Relaxed crystal structures

Y2VTe5 (R-3m), relaxed in r2SCAN+rVV10:
{"group": "R-3m", "cell": {"a": 4.215, "c": 49.271}, "sites": [["Y", "6c", 0, 0, 0.1254], ["V", "3a", 0, 0, 0], ["Te", "3b", 0, 0, 0.5], ["Te", "6c", 0, 0, 0.2418], ["Te", "6c", 0, 0, 0.361]]}

Y2VTe5 (C2/m), relaxed in r2SCAN+rVV10:
{"group": "C2/m", "cell": {"a": 14.325, "b": 4.13, "c": 10.403, "beta": 122.39}, "sites": [["Y", "4i", 0.5951, 0, 0.8906], ["V", "2c", 0, 0, 0.5], ["Te", "2a", 0, 0, 0], ["Te", "4i", 0.1956, 0, 0.7867], ["Te", "4i", 0.4009, 0, 0.5675]]}

Y2ZrTe5 (C2/m), relaxed in r2SCAN+rVV10:
{"group": "C2/m", "cell": {"a": 14.57, "b": 4.198, "c": 10.607, "beta": 122.21}, "sites": [["Y", "4i", 0.5916, 0, 0.8904], ["Zr", "2c", 0, 0, 0.5], ["Te", "2a", 0, 0, 0], ["Te", "4i", 0.1958, 0, 0.7973], ["Te", "4i", 0.3972, 0, 0.5765]]}

Y2VTe5 (Pbcm), relaxed in r2SCAN+rVV10:
{"group": "Pbcm", "cell": {"a": 19.651, "b": 7.772, "c": 6.048}, "sites": [["V", "4c", 0.956, 0.25, 0], ["Te", "4d", 0.054, 0.0695, 0.25], ["Te", "4d", 0.1449, 0.5786, 0.25], ["Y", "4d", 0.2047, -0.0598, 0.25], ["Te", "4c", 0.2734, 0.25, 0], ["Te", "4c", 0.3259, 0.75, 0], ["Y", "4d", 0.4014, 0.4407, 0.25], ["Te", "4d", 0.4553, 0.0828, 0.25]]}

YTe2 (P4/nmm), no spin, relaxed in r2SCAN+rVV10:
{"group": "P4/nmm", "origin": 2, "cell": {"a": 4.426, "c": 8.852}, "sites": [["Y", "2c", 0.25, 0.25, 0.2711], ["Te", "2a", 0.75, 0.25, 0], ["Te", "2c", 0.25, 0.25, 0.6285]]}

Y2VTe5 (Cmcm), relaxed in r2SCAN+rVV10:
{"group": "Cmcm", "cell": {"a": 19.552, "b": 7.85, "c": 6.15}, "sites": [["V", "4a", 0, 0, 0], ["Te", "4c", 0, 0.3004, 0.25], ["Te", "8g", 0.0991, 0.8283, 0.25], ["Y", "8g", 0.1518, 0.1875, 0.25], ["Te", "8e", 0.2781, 0, 0]]}

Y2VTe5 (P-1), relaxed in r2SCAN+rVV10:
{"group": "P-1", "cell": {"a": 7.541, "b": 7.492, "c": 41.388, "alpha": 88.07, "beta": 93.23, "gamma": 119.8}, "sites": [["Y", "2i", 0.3358, 0.6712, 0], ["Te", "2i", 0.3413, -0.0007, 0.0422], ["Te", "2i", 0.6774, 0.6617, 0.0426], ["Te", "2i", 0.0145, 0.3354, 0.0427], ["Y", "2i", 0.0251, 0.6651, 0.0852], ["Y", "2i", 0.3566, 0.3314, 0.0852], ["Te", "2i", 0.0379, -0.0034, 0.128], ["Te", "2i", 0.369, 0.6626, 0.1281], ["Te", "2i", 0.7015, 0.3314, 0.128], ["Y", "2i", 0.3825, -0.0057, 0.1703], ["Y", "2i", 0.7142, 0.6633, 0.1704], ["Te", "2i", 0.727, -0.0054, 0.2132], ["Te", "2i", 0.0605, 0.6627, 0.2133], ["Te", "2i", 0.3969, 0.328, 0.2133], ["Y", "2i", 0.0749, -0.0067, 0.2612], ["Y", "2i", 0.4084, 0.6595, 0.2612], ["Y", "2i", 0.7417, 0.3268, 0.2613], ["Te", "2i", 0.4184, -0.0075, 0.2994], ["Te", "2i", 0.7537, 0.6597, 0.2997], ["Te", "2i", 0.0865, 0.3261, 0.3004], ["Te", "2i", 0.1027, 0.3341, 0.3928], ["Te", "2i", 0.5972, 0.3329, 0.381], ["Te", "2i", 0.1135, 0.8333, 0.3862], ["Te", "2i", 0.6125, 0.8351, 0.3774], ["V", "2i", -0.0895, -0.0421, 0.4231], ["V", "2i", 0.491, -0.0006, 0.4214], ["V", "2i", -0.0954, 0.4972, 0.4243], ["V", "2i", 0.4883, 0.5374, 0.4223], ["Te", "2i", 0.294, 0.1626, 0.4538], ["Te", "2i", 0.7972, 0.1616, 0.4645], ["Te", "2i", 0.2828, 0.6623, 0.4587], ["Te", "2i", 0.7838, 0.6623, 0.4683]]}

Y2VTe5 (P-1), relaxed in r2SCAN+rVV10:
{"group": "P-1", "cell": {"a": 6.124, "b": 8.074, "c": 19.671, "alpha": 97.6, "beta": 92.97, "gamma": 90.36}, "sites": [["Y", "2i", 0.2074, 0.4658, 0.2084], ["Y", "2i", 0.232, 0.0272, 0.403], ["Y", "2i", 0.2667, 0.59, 0.5982], ["Y", "2i", 0.2863, 0.1629, 0.7858], ["V", "2i", 0.2892, 0.3714, 0.0043], ["V", "2i", 0.2922, 0.878, 0.0011], ["Te", "2i", 0.0046, 0.2604, 0.5281], ["Te", "2i", 0.0843, 0.0969, 0.9246], ["Te", "2i", 0.0855, 0.6012, 0.9271], ["Te", "2i", 0.2133, 0.8364, 0.2557], ["Te", "2i", 0.2263, 0.3578, 0.3474], ["Te", "2i", 0.2764, 0.9573, 0.6499], ["Te", "2i", 0.286, 0.5091, 0.748], ["Te", "2i", 0.4171, 0.6575, 0.0893], ["Te", "2i", 0.4187, 0.1518, 0.0972], ["Te", "2i", 0.4949, 0.7399, 0.4719]]}

Y2VTe5 (C2/m), relaxed in r2SCAN+rVV10:
{"group": "C2/m", "cell": {"a": 11.991, "b": 8.563, "c": 9.985, "beta": 99.51}, "sites": [["V", "4i", 0.7531, 0, 0.9992], ["Te", "8j", 0.9061, 0.2535, 0.07], ["Te", "4i", 0.7119, 0, 0.2749], ["Te", "4i", 0.218, 0, 0.2773], ["Y", "4i", 0.9671, 0, 0.2887], ["Te", "4h", 0, 0.2595, 0.5], ["Y", "4f", 0.25, 0.25, 0.5]]}

Y2VTe5 (C2), relaxed in r2SCAN+rVV10:
{"group": "C2", "cell": {"a": 11.876, "b": 8.512, "c": 50.163, "beta": 98.73}, "sites": [["V", "2a", 0, 0, 0], ["V", "2a", 0, 0.5, 0], ["Te", "4c", 0.1601, 0.25, 0.0163], ["Te", "4c", 0.1601, 0.75, 0.0163], ["V", "4c", 0.2931, 0.2501, 0.0673], ["V", "4c", 0.2932, 0.7499, 0.0673], ["Te", "4c", 0.9317, 0, 0.0508], ["Te", "4c", 0.9314, 0.5, 0.0508], ["Te", "4c", 0.1533, 0, 0.0831], ["Te", "4c", 0.1527, 0.5, 0.0831], ["V", "4c", 0.0887, -0.0001, 0.1341], ["V", "4c", 0.0844, 0.5001, 0.134], ["Te", "4c", 0.9277, 0.2494, 0.1183], ["Te", "4c", 0.9276, 0.7506, 0.1183], ["Te", "4c", 0.2456, 0.2549, 0.1494], ["Te", "4c", 0.2457, 0.7451, 0.1494], ["Te", "4c", 0.0414, -0.0004, 0.1883], ["Te", "4c", 0.0497, 0.5006, 0.1886], ["Y", "4c", 0.2992, 0, 0.1927], ["Y", "4c", 0.0792, 0.2498, 0.2331], ["Y", "4c", 0.0791, 0.7503, 0.2331], ["Te", "4c", 0.331, 0.2575, 0.2355], ["Te", "4c", 0.3298, 0.7425, 0.2355], ["Te", "4c", 0.1011, -0.0008, 0.2776], ["Te", "4c", 0.1133, 0.5008, 0.2775], ["Y", "4c", 0.3581, 0, 0.2788], ["Te", "4c", 0.3925, 0.2513, 0.3228], ["Te", "4c", 0.3801, 0.7488, 0.3228], ["Y", "4c", 0.1359, 0.2501, 0.3222], ["Te", "4c", 0.1645, 0.9975, 0.3667], ["Te", "4c", 0.1645, 0.5027, 0.3667], ["Y", "4c", 0.4146, 0, 0.3669], ["Y", "4c", 0.4147, 0.5001, 0.3672], ["Te", "4c", 0.4493, 0.2491, 0.4113], ["Te", "4c", 0.4369, 0.7511, 0.4113], ["Y", "4c", 0.1931, 0.2501, 0.4113], ["Te", "4c", 0.2278, -0.0007, 0.4557], ["Te", "4c", 0.2154, 0.5008, 0.4557], ["Y", "4c", 0.4715, 0.5001, 0.4556], ["Te", "2b", 0, 0.2532, 0.5], ["Te", "2b", 0, 0.7469, 0.5], ["Y", "4c", 0.25, 0.2501, 0.4999]]}

Y2VTe5 (Pbam), relaxed in r2SCAN+rVV10:
{"group": "Pbam", "cell": {"a": 8.542, "b": 12.758, "c": 4.083}, "sites": [["Y", "4h", 0.0294, 0.3169, 0.5], ["V", "2a", 0, 0, 0], ["Te", "2c", 0, 0.5, 0], ["Te", "4h", 0.1732, 0.0852, 0.5], ["Te", "4g", 0.3303, 0.3127, 0]]}

Y2VTe5 (C2/m), relaxed in r2SCAN+rVV10:
{"group": "C2/m", "cell": {"a": 15.304, "b": 4.144, "c": 14.474, "beta": 98.89}, "sites": [["Y", "4i", 0.0721, 0, 0.2479], ["Y", "4i", 0.1693, 0, 0.866], ["V", "4i", 0.2838, 0, 0.423], ["Te", "4i", 0.1249, 0, 0.4775], ["Te", "4i", 0.1876, 0, 0.0843], ["Te", "4i", 0.2773, 0, 0.7011], ["Te", "4i", 0.4293, 0, 0.3021], ["Te", "4i", 0.4777, 0, 0.0939]]}
